Relaxed point defects in Cu2CdGe3S8 (R-3m)

Each is one defect in a periodic cell, named by the atoms that it adds and removes. Nearby atoms may have rearranged, and its site needn't be the most stable one. Unless it was free, the lattice is the bulk crystal's, which may come from another functional.

One S vacancy (Cd4Cu8Ge12S31, charge +2), loosely relaxed in r2SCAN:
55
Lattice="-7.1088 -4.1043 6.4184 0 8.2085 6.4184 -7.1088 4.1043 -6.4184" pbc="T T T"
Cd -7.109 4.124 -6.386
S -8.773 3.141 -4.518
S -5.446 3.14 -4.518
S -7.11 6.014 -4.472
Cu -10.641 2.07 -1.808
Cu -3.576 2.07 -1.807
Cu -7.108 8.206 -1.763
S -10.628 2.089 1.744
S -3.591 2.089 1.743
S -7.11 8.152 1.715
S -8.792 -0.977 1.838
S -5.427 -0.977 1.838
S -7.109 1.927 1.811
Cu -7.109 4.09 1.841
S -8.986 5.177 1.814
S -5.233 5.177 1.814
S -12.352 5.188 1.857
S -1.868 5.189 1.857
S -10.672 8.089 1.853
S -3.546 8.089 1.854
Ge -7.109 9.983 3.012
Ge -12.208 1.158 3.057
Ge -2.011 1.159 3.057
Ge -8.83 1.013 3.212
Ge -5.39 1.012 3.213
Ge -10.649 4.161 3.23
Ge -3.57 4.161 3.231
Ge -8.928 7.134 3.218
Ge -5.292 7.134 3.217
Ge -12.458 7.194 3.245
Ge -1.759 7.194 3.245
S -7.11 -0.002 4.6
S -10.675 0.13 4.577
S -3.543 0.13 4.577
S -12.333 3.013 4.587
S -8.977 3.021 4.569
S -5.24 3.02 4.57
S -1.885 3.014 4.587
S -10.65 6.144 4.617
S -3.569 6.145 4.615
S -7.109 6.265 4.558
S -8.763 9.184 4.56
S -5.454 9.184 4.56
Cu -7.109 4.108 4.653
Cd -10.618 2.078 6.426
Cd -3.6 2.078 6.426
Cd -7.109 8.161 6.411
Cu -10.673 6.149 8.214
Cu -3.545 6.15 8.215
Cu -7.11 -0.024 8.256
S -7.108 4.115 8.283
Ge -7.109 6.134 9.645
S -8.802 5.086 11.047
S -5.415 5.086 11.045
S -7.109 2.169 11.054

One S vacancy (Cd4Cu8Ge12S31), loosely relaxed in r2SCAN:
55
Lattice="-7.1088 -4.1043 6.4184 0 8.2085 6.4184 -7.1088 4.1043 -6.4184" pbc="T T T"
S -8.881 3.197 -4.662
S -5.334 3.198 -4.653
S -7.106 6.01 -4.623
Ge -7.108 2.115 -2.878
Cu -7.11 8.162 -1.967
Cu -10.716 2.069 -1.751
Cu -3.498 2.072 -1.723
Cd -10.594 6.192 -0.019
Cd -3.622 6.194 -0.017
Cd -7.105 12.211 -0.003
S -10.547 2.144 1.711
S -3.67 2.144 1.708
S -12.336 5.177 1.749
S -1.883 5.179 1.752
S -10.643 8.097 1.847
S -8.762 -0.978 1.913
S -5.457 -0.979 1.91
S -7.11 1.94 1.907
Cu -7.11 4.096 1.937
S -8.951 5.231 1.857
S -5.268 5.232 1.859
S -3.575 8.095 1.853
S -7.11 8.37 2.056
Ge -12.174 1.1 2.875
Ge -2.042 1.098 2.867
Ge -10.65 4.147 3.179
Ge -3.568 4.148 3.179
Ge -8.813 1.011 3.312
Ge -5.404 1.01 3.307
Ge -8.896 7.224 3.318
Ge -5.322 7.223 3.321
S -12.354 2.955 4.464
S -1.865 2.956 4.46
S -10.702 0.123 4.561
S -3.513 0.121 4.552
S -8.994 3.037 4.615
S -5.221 3.035 4.614
S -10.718 6.077 4.577
S -3.501 6.079 4.581
S -7.107 -0.001 4.695
S -7.11 6.251 4.654
Cu -7.107 4.094 4.768
S -8.939 9.029 4.804
S -5.281 9.035 4.803
Cd -7.109 8.15 6.484
Cu -7.11 -0.021 8.064
S -7.109 4.105 8.22
Cu -10.614 6.148 8.209
Cu -3.604 6.151 8.189
Ge -8.881 3.053 9.586
Ge -5.336 3.052 9.582
Ge -7.111 6.098 9.658
S -7.108 2.116 10.94
S -8.771 5.038 11.015
S -5.445 5.039 11.008

One S vacancy (Cd4Cu8Ge12S31, charge +1, atomic moments summing to 0.7 μB), loosely relaxed in r2SCAN:
55
Lattice="-7.1088 -4.1043 6.4184 0 8.2085 6.4184 -7.1088 4.1043 -6.4184" pbc="T T T"
S -8.841 3.18 -4.595
S -5.377 3.181 -4.594
S -7.109 6.01 -4.56
Cu -7.108 8.183 -1.903
Cu -10.673 2.065 -1.757
Cu -3.541 2.067 -1.754
Cd -7.108 12.267 0.011
S -10.583 2.122 1.726
S -3.634 2.121 1.723
S -12.346 5.186 1.798
S -8.965 5.207 1.844
S -5.253 5.207 1.846
S -1.873 5.186 1.799
S -8.775 -0.977 1.888
S -5.444 -0.976 1.886
S -7.109 1.933 1.879
Cu -7.109 4.092 1.927
S -10.654 8.09 1.852
S -3.564 8.09 1.854
S -7.109 8.254 1.89
Ge -12.189 1.127 2.956
Ge -2.029 1.127 2.954
Ge -10.65 4.152 3.198
Ge -3.568 4.152 3.199
Ge -8.818 1.009 3.281
Ge -5.399 1.009 3.279
Ge -8.916 7.173 3.278
Ge -5.302 7.174 3.28
Ge -7.109 10.138 3.254
S -12.347 2.98 4.515
S -1.87 2.98 4.513
S -10.688 0.126 4.571
S -3.528 0.125 4.57
S -8.989 3.033 4.599
S -5.227 3.032 4.599
S -10.685 6.111 4.599
S -3.533 6.111 4.599
S -7.109 6.257 4.62
S -7.108 0.005 4.668
Cu -7.108 4.1 4.745
S -8.847 9.104 4.69
S -5.368 9.107 4.689
Cd -10.68 2.082 6.414
Cd -3.538 2.081 6.413
Cd -7.109 8.157 6.46
Cu -7.11 -0.025 8.12
Cu -10.642 6.148 8.224
Cu -3.577 6.148 8.222
S -7.108 4.114 8.254
Ge -8.875 3.072 9.621
Ge -5.342 3.072 9.62
Ge -7.108 6.117 9.662
S -7.108 2.14 10.992
S -8.788 5.061 11.032
S -5.427 5.062 11.03
